Relaxed crystal structures

Au3InO6 (C2/m), relaxed in r2SCAN:
{"group": "C2/m", "cell": {"a": 6.158, "b": 8.904, "c": 5.916, "beta": 117.32}, "sites": [["In", "2a", 0, 0, 0], ["Au", "2c", 0, 0, 0.5], ["Au", "4h", 0, 0.3293, 0.5], ["O", "4i", 0.3939, 0, 0.248], ["O", "8j", 0.9134, 0.1607, 0.2396]]}

InSiO3 (C2/c), relaxed in r2SCAN:
{"group": "C2/c", "cell": {"a": 10.115, "b": 9.554, "c": 5.427, "beta": 103.64}, "sites": [["In", "4e", 0, 0.8877, 0.25], ["In", "4e", 0, 0.3072, 0.25], ["Si", "8f", 0.283, 0.0829, 0.2031], ["O", "8f", 0.1177, 0.0629, 0.1294], ["O", "8f", 0.3454, 0.2364, 0.2598], ["O", "8f", 0.3379, 0.0095, -0.0315]]}

NaInSi2O6 (C2/c), no spin, relaxed in r2SCAN:
{"group": "C2/c", "cell": {"a": 9.934, "b": 9.135, "c": 5.382, "beta": 107.45}, "sites": [["In", "4e", 0, 0.895, 0.25], ["Na", "4e", 0, 0.3021, 0.25], ["Si", "8f", 0.292, 0.0865, 0.2503], ["O", "8f", 0.1198, 0.0805, 0.1538], ["O", "8f", 0.3574, 0.2456, 0.3209], ["O", "8f", 0.349, 0.0111, 0.0216]]}

Hg3In2O6 (P63/mcm), relaxed in r2SCAN:
{"group": "P6_3/mcm", "cell": {"a": 5.945, "c": 12.487}, "sites": [["In", "4d", "1/3", "2/3", 0], ["Hg", "6g", 0.3766, 0, 0.25], ["O", "12k", 0.3861, 0, 0.0924]]}

Hg3In2O6 (C2/m), no spin, relaxed in r2SCAN:
{"group": "C2/m", "cell": {"a": 5.79, "b": 10.31, "c": 12.409, "beta": 105.51}, "sites": [["In", "4g", 0, 0.3335, 0], ["In", "4h", 0, 0.3385, 0.5], ["Hg", "4i", 0.3612, 0, 0.2416], ["Hg", "8j", 0.8364, 0.1796, 0.2553], ["O", "4i", 0.4496, 0, 0.0984], ["O", "8j", 0.8691, 0.1871, 0.099], ["O", "4i", 0.3219, 0, 0.3966], ["O", "8j", 0.7588, 0.1964, 0.4021]]}

In2(TeO3)3 (P63/m), relaxed in PBEsol:
{"group": "P6_3/m", "cell": {"a": 9.632, "c": 8.043}, "sites": [["In", "4f", "1/3", "2/3", 0.0575], ["Te", "6h", 0.4957, 0.4515, 0.25], ["O", "6h", 0.4879, 0.6465, 0.25], ["O", "12i", 0.6482, 0.5115, 0.0781]]}

InGaO3 (P63/mmc), relaxed in PBEsol:
{"group": "P6_3/mmc", "cell": {"a": 3.326, "c": 12.051}, "sites": [["In", "2a", 0, 0, 0], ["Ga", "2c", "1/3", "2/3", 0.25], ["O", "2b", 0, 0, 0.25], ["O", "4f", "1/3", "2/3", 0.0873]]}
